Relaxed crystal structures

Fe4AlGe (P3m1), relaxed in OFR2:
{"group": "P3m1", "cell": {"a": 3.994, "c": 4.926}, "sites": [["Fe", "1a", 0, 0, 0], ["Fe", "1b", "1/3", "2/3", 0.1556], ["Fe", "1a", 0, 0, 0.4976], ["Fe", "1c", "2/3", "1/3", 0.82], ["Al", "1c", "2/3", "1/3", 0.3104], ["Ge", "1b", "1/3", "2/3", 0.6634]]}

Fe4CoGa (P3m1), relaxed in r2SCAN:
{"group": "P3m1", "cell": {"a": 4.069, "c": 5.004}, "sites": [["Fe", "1a", 0, 0, 0], ["Fe", "1b", "1/3", "2/3", 0.1823], ["Fe", "1a", 0, 0, 0.4899], ["Fe", "1c", "2/3", "1/3", 0.8618], ["Co", "1c", "2/3", "1/3", 0.3508], ["Ga", "1b", "1/3", "2/3", 0.684]]}
